Relaxed crystal structures

ScAs (Fm-3m), relaxed in revTPSS:
{"group": "Fm-3m", "cell": {"a": 5.448}, "sites": [["Sc", "4a", 0, 0, 0], ["As", "4b", 0.5, 0.5, 0.5]]}

Sc3TiRu4 (Im-3m), relaxed in r2SCAN:
{"group": "Im-3m", "cell": {"a": 6.321}, "sites": [["Ti", "2a", 0, 0, 0], ["Sc", "6b", 0, 0.5, 0.5], ["Ru", "8c", 0.25, 0.25, 0.25]]}

Sc2ReRu (Fm-3m), no spin, relaxed in r2SCAN:
{"group": "Fm-3m", "cell": {"a": 6.445}, "sites": [["Sc", "8c", 0.25, 0.25, 0.25], ["Ru", "4a", 0, 0, 0], ["Re", "4b", 0.5, 0.5, 0.5]]}

Sc2NiRu (Fm-3m), relaxed in revTPSS:
{"group": "Fm-3m", "cell": {"a": 6.304}, "sites": [["Sc", "8c", 0.25, 0.25, 0.25], ["Ru", "4a", 0, 0, 0], ["Ni", "4b", 0.5, 0.5, 0.5]]}

Sc3ZrRu4 (Im-3m), relaxed in SCAN:
{"group": "Im-3m", "cell": {"a": 6.399}, "sites": [["Zr", "2a", 0, 0, 0], ["Sc", "6b", 0, 0.5, 0.5], ["Ru", "8c", 0.25, 0.25, 0.25]]}

Sc2ZrRu3 (P-3m1), relaxed in r2SCAN:
{"group": "P-3m1", "cell": {"a": 4.55, "c": 5.563}, "sites": [["Zr", "1a", 0, 0, 0], ["Sc", "2d", "1/3", "2/3", 0.3383], ["Ru", "1b", 0, 0, 0.5], ["Ru", "2d", "1/3", "2/3", 0.8369]]}

Sc2ZrRu3 (P4/mmm), relaxed in r2SCAN:
{"group": "P4/mmm", "cell": {"a": 3.22, "c": 9.643}, "sites": [["Zr", "1a", 0, 0, 0], ["Sc", "2g", 0, 0, 0.3368], ["Ru", "2h", 0.5, 0.5, 0.1645], ["Ru", "1d", 0.5, 0.5, 0.5]]}

Sc2ZrRu3 (Cmmm), relaxed in r2SCAN:
{"group": "Cmmm", "cell": {"a": 4.553, "b": 13.612, "c": 3.222}, "sites": [["Zr", "2a", 0, 0, 0], ["Sc", "4i", 0, 0.3313, 0], ["Ru", "4j", 0, 0.1644, 0.5], ["Ru", "2c", 0.5, 0, 0.5]]}
